Relaxed surfaces of K8W3S7 (R-3)

Miller indices refer to the conventional cell with roughly a = 11.1 Å, c = 27.2 Å. A slab's termination, or an adsorbate's site, needn't be the most stable one. Unless it was free, the lattice is the bulk crystal's, which may come from another functional.

A (0001) slab (32 K, 28 S and 12 W atoms), relaxed in r2SCAN with the first 42 atoms held:
72
Lattice="10.8624 0 0 -5.4312 9.4071 0 0 0 35.2509" pbc="T T F"
K 5.431 3.136 12.192
S 7.056 0.681 13.427
S 2.493 2.955 13.427
S 6.744 5.77 13.427
K 0 6.271 13.471
S 0 0 14.077
K 4.203 0.741 14.245
K 8.119 3.269 14.245
K 3.972 5.397 14.245
K 0 3.136 15.38
K -2.716 7.839 15.38
K 2.716 7.839 15.38
K 6.891 0.875 16.515
K 2.743 3.002 16.515
K 6.66 5.53 16.515
S 0 6.271 16.683
K 0 0 17.288
S 4.118 0.501 17.333
S 8.369 3.316 17.333
S 3.806 5.59 17.333
K 5.431 3.136 18.568
W -1.088 5.175 18.748
W 1.494 5.877 18.748
W -0.406 7.762 18.748
S 0.674 3.442 18.756
S -2.787 7.102 18.756
S 2.113 8.269 18.756
K 2.716 1.568 19.832
K 8.147 1.568 19.832
K 5.431 6.271 19.832
S -2.113 4.273 20.907
W 0.406 4.781 20.915
S 2.787 5.44 20.907
W -1.494 6.665 20.915
W 1.088 7.368 20.915
S -0.674 9.1 20.907
K 0 0 21.096
S 1.313 2.635 22.33
S -3.806 6.953 22.33
S 2.493 9.227 22.33
K 5.431 3.136 22.375
S 0 6.271 22.98
S 0 0 8.058
S 8.204 1.025 9.993
W -0.269 1.453 9.995
S 2.217 1.79 9.993
S 5.873 6.592 9.993
W 4.307 8.448 9.995
W -4.038 8.913 9.995
K 2.47 4.694 10.544
K -2.601 4.921 10.544
K 0.131 9.199 10.544
W 9.349 0.459 12.136
W 1.154 1.081 12.136
S -0.636 2.855 12.054
S 3.277 7.429 12.054
W 5.791 7.867 12.136
S -2.641 8.531 12.054
K -1.481 2.62 23.473
K 3.903 6.814 23.473
K -2.422 9.38 23.473
K 1.715 4.396 24.708
K -2.482 5.724 24.708
K 0.767 8.694 24.708
K 0 0 25.287
S -0.35 3.017 26.562
S 2.994 7.596 26.562
S -2.644 8.202 26.562
K 0 6.271 27.429
K 8.263 1.209 27.588
K 2.346 1.647 27.588
K 5.684 6.552 27.588
